Relaxed structures: amorphous Si87Sr13 oxynitride with 67% N

A learned potential made each cell by melting and quenching, and DFT then relaxed it at 0 K.

A cell of the glass, with its volume free (N40O20Si37Sr6), relaxed in r2SCAN+rVV10:
103
Lattice="10.8518 0 0 0 10.8518 0 0 0 10.8518" pbc="T T T"
N 0.727 1.292 0.099
N 0.072 7.022 0.242
Si 6.733 1.249 0.259
Si 5.617 4.919 0.294
N 9.188 4.178 0.359
Si 1.738 6.462 0.528
Si 10.785 10.726 0.481
Si 7.808 3.359 0.826
N 7.758 7.548 0.923
Si 2.717 9.3 1.022
N 1.143 9.692 1.111
N 5.341 1.187 1.175
N 8.09 1.689 1.218
O 4.758 5.933 1.213
Si 4.699 7.542 1.28
N 2.963 7.67 1.305
N 6.548 4.203 1.64
N 1.279 5.521 1.868
Sr 0.156 3.231 1.973
Si 10.642 6.436 1.951
O 3.6 10.275 1.952
N 10.102 0.009 2.072
O 7.592 10.035 2.129
Si 8.525 0.493 2.326
Si 7.326 8.4 2.256
Si 4.638 0.572 2.521
N 5.537 8.262 2.613
Si 0.3 9.584 2.573
N 10.602 8.019 2.752
Si 5.861 4.251 3.271
N 9.733 5.705 3.304
N 4.158 4.217 3.368
N 3.492 1.306 3.672
O 8.078 8.004 3.679
O 5.751 10.764 3.679
N 8.351 1.293 3.839
Sr 2.825 6.35 3.874
Si 9.546 7.301 3.887
N 1.071 10.051 4.032
Si 5.127 9.057 4.103
O 0.159 2.185 4.172
N 5.975 2.632 4.161
Si 4.22 2.802 4.276
O 6.597 5.443 4.324
Si 6.763 1.163 4.516
Si 2.654 10.766 4.481
N 3.649 9.442 4.7
Si 9.727 1.505 4.834
O 5.88 8.123 5.213
Si 0.067 9.431 5.271
N 10.245 7.843 5.391
O 9.676 10.629 5.405
Sr 8.599 4.548 5.622
Si 5.995 6.521 5.578
O 2.185 0.663 5.913
O 3.812 3.13 5.876
N 4.519 5.873 5.927
N 6.872 0.444 6
N 9.508 2.264 6.31
Sr 1.34 3.155 6.355
O 8.02 8.929 6.534
Si 8.248 10.513 6.468
Si 4.429 4.456 6.78
N 0.785 9.336 6.785
N 1.239 6.394 7.025
N 7.128 6.503 6.981
Si 0.157 7.655 6.978
Si 1.582 10.743 7.228
N 5.838 4.025 7.745
Si 8.15 7.778 7.677
Sr 5.384 10.232 7.692
Si 9.785 1.522 7.782
N 3.149 4.683 7.886
N 8.773 0.132 8.039
N 0.69 1.094 8.02
Si 2.464 6.265 8.143
O 2.891 10.272 8.095
N 9.802 7.665 8.248
N 8.516 4.742 8.287
Si 6.94 5.289 8.283
O 3.4 7.684 8.299
O 4.912 1.55 8.755
N 10.03 2.67 9.023
Si 2.679 8.928 9.027
Si 5.59 2.962 9.11
N 7.428 8.525 9.059
O 1.169 8.533 9.313
Si 0.666 2.038 9.499
Si 8.329 10.018 9.451
O 1.957 3.073 9.588
Si 9.069 3.924 9.577
Si 3.039 4.334 9.552
N 2.34 5.833 9.906
N 6.433 5.867 9.868
Si 10.493 8.127 9.855
N 6.957 2.752 10.153
O 7.093 10.813 10.173
N 4.513 3.834 10.267
N 9.797 9.703 10.289
Si 6.844 7.515 10.409
O 3.283 9.638 10.357
Sr 3.379 1.269 10.614
O 5.329 8.131 10.747

A cell of the glass, with its volume free (N40O19Si37Sr5), relaxed in r2SCAN+rVV10:
101
Lattice="10.8007 0 0 0 10.8007 0 0 0 10.8007" pbc="T T T"
Si 7.267 0.42 0.012
O 7.665 1.988 0.033
N 4.729 5.89 0.038
N 10.692 6.071 0.082
N 2.248 7.447 0.068
N 2.343 4.563 0.231
N 3.37 10.295 0.246
N 8.689 10.326 0.208
N 4.676 2.922 0.362
Si 0.544 7.617 0.392
Si 3.024 2.983 0.465
N 6.962 4.322 0.988
Si 8.174 3.105 1.097
N 9.769 3.592 1.217
O 6.104 10.794 1.19
Sr 0.092 1.347 1.303
Si 7.583 5.907 1.307
N 4.498 8.406 1.32
Si 10.342 5.145 1.488
Si 4.609 10.12 1.532
Si 4.827 6.724 1.578
N 0.225 8.49 1.815
Si 2.41 4.865 1.895
N 6.416 6.735 2.215
N 2.618 3.176 2.293
N 9.035 6.014 2.282
N 0.949 5.554 2.394
O 3.599 5.905 2.365
Sr 8.259 8.988 2.415
O 7.945 2.181 2.494
Sr 5.517 2.372 2.757
N 4.111 0.016 3.018
Si 1.069 8.775 3.153
N 10.404 1.89 3.691
N 1.104 10.383 3.704
Si 8.899 2.582 3.814
Si 2.742 3.197 4.028
Si 8.971 5.731 3.996
Si 1.16 6.013 4
Si 6.279 7.095 3.986
N 6.035 8.743 3.96
Si 2.698 0.159 4.084
N 8.364 4.191 4.249
N 1.855 7.647 4.154
Si 5.041 9.95 4.402
O 7.933 6.926 4.511
N 8.99 10.33 4.474
Si 10.486 0.455 4.577
O 2.369 1.665 4.629
N 5.209 6.093 4.635
N 4.272 3.334 4.682
N 1.779 4.487 4.677
O 6.091 0.341 4.898
N 10.456 5.923 4.909
N 8.062 2.025 5.249
N 3.441 9.883 5.216
Si 7.707 0.364 5.309
Si 4.947 4.688 5.404
Si 2.398 8.504 5.663
Si 7.796 3.631 5.792
Si 0.712 4.85 6.004
N 0.046 0.617 6.322
Sr 9.396 8.133 6.304
N 6.323 4.142 6.358
N 0.976 8.889 6.441
O 1.599 6.135 6.563
O 8.784 4.241 6.912
N 3.465 7.872 6.874
N 4.194 5.052 7.009
N 7.931 10.776 6.99
Sr 2.832 2.615 7.104
N 0.549 3.696 7.167
Si 3.047 6.267 7.291
Si 9.496 0.665 7.429
Si 0.85 10.219 7.392
O 5.396 9.774 7.457
Si 5.799 5 7.73
Si 9.86 3.552 7.905
Si 3.931 9.156 7.888
O 6.467 6.503 8.031
Si 6.857 10.086 8.137
O 9.316 2.053 8.205
N 2.571 10.454 8.275
O 9.158 6.633 8.359
N 10.275 10.354 8.493
O 2.689 5.948 8.806
N 7.855 8.819 8.803
Si 7.639 7.14 8.962
O 5.949 4.185 9.118
O 9.614 4.265 9.336
O 4.237 8.467 9.331
O 6.474 0.24 9.398
Si 9.351 9.51 9.689
Si 2.719 0.427 9.826
Si 9.486 5.804 9.759
O 10.523 8.455 10.055
N 2.141 1.885 10.261
Si 3.018 5.935 10.342
N 7.992 6.443 10.492
Si 5.554 4.273 10.715
Si 3.484 8.591 10.765

A cell of the glass, with its volume free (N40O20Si37Sr6), relaxed in r2SCAN+rVV10:
103
Lattice="10.9878 0 0 0 10.9878 0 0 0 10.9878" pbc="T T T"
N 4.859 5.282 0.005
Si 1.097 3.793 0.298
N 0.472 7.125 0.253
N 2.953 7.459 0.264
O 7.676 5.737 0.407
Si 3.762 4.175 0.644
Si 4.501 6.939 0.605
Si 8.289 4.242 0.656
Si 4.964 10.753 0.789
N 7.016 3.172 0.906
N 2.22 4.903 0.942
Si 10.462 8.227 1.141
Sr 1.42 0.349 1.171
N 5.984 1.04 1.151
Sr 8.318 10.521 1.248
Si 1.808 6.581 1.262
N 0.422 2.761 1.391
Si 5.902 2.538 2.028
N 4.3 3.238 1.957
N 9.286 4.513 2.041
O 9.48 7.277 2.117
O 4.251 10.182 2.121
N 0.271 9.351 2.172
N 4.762 6.984 2.273
Si 10.417 3.298 2.618
Si 6.27 7.411 2.699
N 6.895 8.914 2.78
Si 8.907 6.004 2.913
N 1.648 6.995 2.862
O 9.579 1.956 3.163
Si 1.206 8.552 3.335
N 7.222 6.199 3.369
Si 4.083 2.772 3.608
O 3.392 1.225 3.722
N 5.799 2.35 3.7
Si 4.019 10.633 3.689
O 8.458 10.729 3.786
O 0.164 3.989 3.922
N 2.717 9.553 4.118
Si 7.097 9.802 4.154
Sr 3.352 6.438 4.394
Si 9.119 1.082 4.46
N 5.646 10.756 4.46
N 9.242 5.821 4.64
N 3.872 3.97 4.789
Si 6.169 1.32 5.028
Si 7.509 5.777 5.029
N 0.61 8.46 5.014
Si 10.512 4.8 5.21
N 7.827 1.608 5.4
O 10.381 1.036 5.523
N 6.94 4.222 5.461
O 7.583 9.174 5.613
Si 1.931 9.379 5.641
Si 5.215 3.714 5.776
N 9.703 3.568 6.139
N 0.611 5.739 6.096
Si 0.034 7.313 6.124
Si 8.026 3.132 6.225
N 6.756 6.676 6.312
N 5.383 2.055 6.374
O 5.13 8.762 6.354
O 2.684 8.188 6.574
N 1.626 10.674 6.585
Si 10.59 2.198 6.674
Si 6.684 8.363 6.678
Si 2.178 1.02 7.237
N 1.238 2.418 7.287
O 10.18 7.871 7.347
N 5.092 4.263 7.433
Si 4.039 8.236 7.448
Si 5.93 5.775 7.638
O 4.489 6.69 7.762
Si 5.884 2.741 7.935
N 7.578 2.879 7.876
Sr 2.424 4.93 7.886
N 10.018 1.911 8.275
O 6.857 8.752 8.3
N 3.23 0.852 8.491
O 1.55 6.846 8.828
Sr 10.362 10.105 8.831
N 7.018 5.682 8.861
N 4.237 9.171 8.857
Si 0.517 2.371 9.036
Si 8.642 2.408 9.145
Sr 9.983 6.08 9.167
Si 3.03 10.284 9.436
N 5.51 2.125 9.504
Si 5.782 8.843 9.588
N 0.711 3.918 9.669
Si 3.898 1.663 9.837
N 1.614 9.476 9.769
O 0.896 1.119 9.934
N 8.113 1.172 10.147
Si 1.705 7.812 10.095
O 8.944 3.747 10.187
Si 6.386 5.914 10.354
O 3.207 2.999 10.517
N 5.807 7.514 10.606
O 6.016 9.994 10.743
N 3.673 0.246 10.792
Si 6.722 1.825 10.77
O 9.602 9.006 10.976

A cell of the glass, with its volume free (N40O19Si37Sr5), relaxed in r2SCAN+rVV10:
101
Lattice="10.8609 0 0 0 10.8609 0 0 0 10.8609" pbc="T T T"
O 10.132 4.157 0.248
O 6.127 2.707 0.416
Si 5.717 9.593 0.427
Si 0.797 3.611 0.503
N 1.887 4.984 0.526
Si 3.17 10.568 0.624
N 3.714 1.381 0.662
Si 5.205 3.986 0.768
Si 6.838 6.726 0.899
Si 0.334 9.859 0.921
N 9.746 10.786 0.888
N 4.268 9.495 1.3
O 8.354 2.084 1.396
N 6.2 5.229 1.45
N 6.924 10.335 1.5
N 1.671 10.799 1.472
Si 8.381 0.392 1.693
N 0.501 8.383 1.768
N 4.111 3.555 2.05
Si 2.566 4.278 2.036
N 1.305 3 2.093
Si 4.188 1.851 2.221
Si 1.486 1.147 2.709
O 5.65 1.435 2.795
N 6.765 7.262 2.797
Si 6.467 0.034 3.081
Si 6.688 5.405 3.136
O 2.812 5.533 3.112
Sr 2.711 8.674 3.103
Sr 9.705 2.972 3.189
N 9.356 6.703 3.234
Si 10.679 7.898 3.215
N 8.141 0.537 3.448
N 3.134 1.151 3.4
N 0.085 0.85 3.557
N 9.48 9.117 3.634
Si 8.27 7.942 3.719
N 5.369 9.814 3.918
O 5.356 4.954 3.961
N 7.867 4.666 4.117
Si 9.655 10.759 4.082
Si 5.774 8.16 4.171
Si 3.91 5.561 4.319
N 0.969 7.442 4.358
O 10.74 4.818 4.525
Si 9.215 5.595 4.543
Si 4.148 0.254 4.554
N 4.414 7.177 4.839
N 7.244 8.035 5.105
O 3.052 10.097 5.241
N 5.192 1.164 5.445
O 3.401 4.395 5.432
Si 0.489 6.224 5.362
O 9.709 10.808 5.691
Sr 6.049 3.378 5.82
N 9.691 6.411 6.001
N 1.571 5.877 6.636
Si 4.361 7.34 6.63
Si 7.192 8.564 6.796
Si 5.793 0.524 6.903
Si 2.923 4.938 6.921
Si 2.948 9.841 6.89
N 7.265 10.293 6.885
Si 8.841 0.165 7.011
O 5.694 8.022 7.133
O 4.291 5.807 7.245
N 2.982 8.131 7.157
O 8.9 1.839 7.268
N 1.522 10.389 7.502
N 4.469 10.387 7.491
Si 9.627 6.798 7.668
N 6.317 1.901 7.755
Si 1.723 7.182 7.772
Sr 1.096 1.838 7.925
N 8.099 7.646 7.99
N 0.199 7.881 7.976
O 2.525 4.162 8.3
N 9.758 10.474 8.296
Si 0.363 9.603 8.406
Si 7.783 2.09 8.485
N 9.901 5.533 8.733
N 3.54 1.621 8.774
Si 4.185 0.086 9.062
O 2.312 6.492 9.231
N 7.995 3.508 9.58
Si 7.738 7.782 9.719
N 8.162 1.02 9.841
Si 2.764 5.008 9.812
Si 8.978 4.856 9.912
O 3.006 10.145 9.917
O 5.549 10.534 9.941
Si 9.35 10.482 10.006
N 0.264 9.621 10.11
Si 3.351 2.39 10.181
O 1.551 2.676 10.238
O 8.514 9.074 10.222
N 4.13 4.094 10.275
Sr 0.161 7.031 10.644
N 8.188 6.319 10.679
N 6.276 7.969 10.737
Si 7.642 2.332 10.818

A cell of the glass, with its volume free (N40O20Si37Sr6), relaxed in r2SCAN+rVV10:
103
Lattice="10.8956 0 0 0 10.8956 0 0 0 10.8956" pbc="T T T"
N 0.769 10.709 0.019
Si 4.562 10.51 0.117
N 5.876 0.676 0.362
O 1.862 4.341 0.416
N 9.896 1.782 0.676
Si 5.65 7.849 0.703
N 2.333 8.264 0.732
N 6.992 8.794 1.048
Si 10.353 0.192 1.091
Si 8.488 2.723 1.125
O 5.088 4.268 1.078
N 9.074 9.998 1.066
Sr 9.434 6.797 1.38
N 2.187 1.603 1.524
N 4.036 10.378 1.765
O 9.212 4.054 1.876
Si 6.23 0.908 2.015
N 4.57 7.563 1.991
Si 3.385 8.809 1.991
N 7.18 2.414 2.125
Sr 2.698 5.626 2.081
Si 7.961 9.54 2.305
Si 5.709 3.362 2.386
Si 3.46 0.951 2.545
O 0.059 0.182 2.622
N 4.902 1.843 2.692
Si 1.204 1.322 2.976
Si 10.358 4.062 3.08
N 0.223 5.603 3.074
N 6.964 10.696 3.072
N 8.541 8.314 3.32
O 2.603 9.145 3.377
N 0.278 2.616 3.604
N 5.898 4.087 3.917
N 2.529 0.926 3.975
Sr 5.809 8.333 3.99
O 0.376 8.278 4.095
Si 9.674 8.337 4.526
Si 1.872 8.463 4.639
Sr 7.176 1.692 4.747
Si 10.713 5.702 4.749
N 9.775 4.227 4.771
O 3.352 4.521 4.779
N 3.052 7.217 4.838
Si 4.776 3.806 5.078
Si 10.65 2.776 5.256
O 9.654 6.849 5.293
O 9.615 9.589 5.549
Si 2.736 5.777 5.641
O 6.368 6.87 5.721
O 9.453 1.81 5.77
N 1.103 5.458 5.872
Sr 7.907 5.193 6.232
Sr 3.424 0.611 6.294
N 2.037 8.933 6.341
N 4.854 2.916 6.452
Si 3.534 7.923 6.463
N 0.906 2.716 6.63
N 4.878 8.908 6.607
Si 6.253 7.936 6.934
O 8.119 0.227 6.951
O 7.734 8.626 7.044
Si 8.935 9.7 7.037
N 3.508 6.267 7.111
Si 0.838 4.393 7.177
Si 8.655 1.749 7.271
N 7.44 2.903 7.272
O 10.084 4.484 7.421
O 1.33 0.202 7.651
Si 1.154 9.423 7.771
Si 5.822 2.999 7.907
Si 0.678 1.658 8.069
N 10.317 9.235 8.053
O 6.196 7.082 8.318
N 9.9 1.655 8.451
N 1.915 4.564 8.502
Si 3.49 5.31 8.555
O 5.727 1.649 8.83
N 10.649 6.544 8.821
N 4.987 4.33 8.932
Si 9.775 5.19 8.896
O 8.13 5.442 8.943
Si 10.006 7.966 9.226
N 2.018 8.76 9.153
Si 7.28 6.758 9.472
N 1.427 2.152 9.567
N 7.738 10.702 9.55
N 8.391 7.995 9.825
Si 6.875 1.172 9.947
Si 9.586 2.42 9.951
Si 1.221 3.851 9.975
N 10.351 3.985 9.958
N 3.707 6.238 10.015
Si 3.282 7.936 10.134
O 3.342 0.358 10.204
N 7.885 2.623 10.364
N 4.735 8.858 10.418
Si 5.109 5.17 10.503
O 10.707 8.288 10.72
Si 1.194 9.103 10.681
Si 7.99 9.511 10.652
Si 1.972 1.061 10.799
N 6.327 6.367 10.852
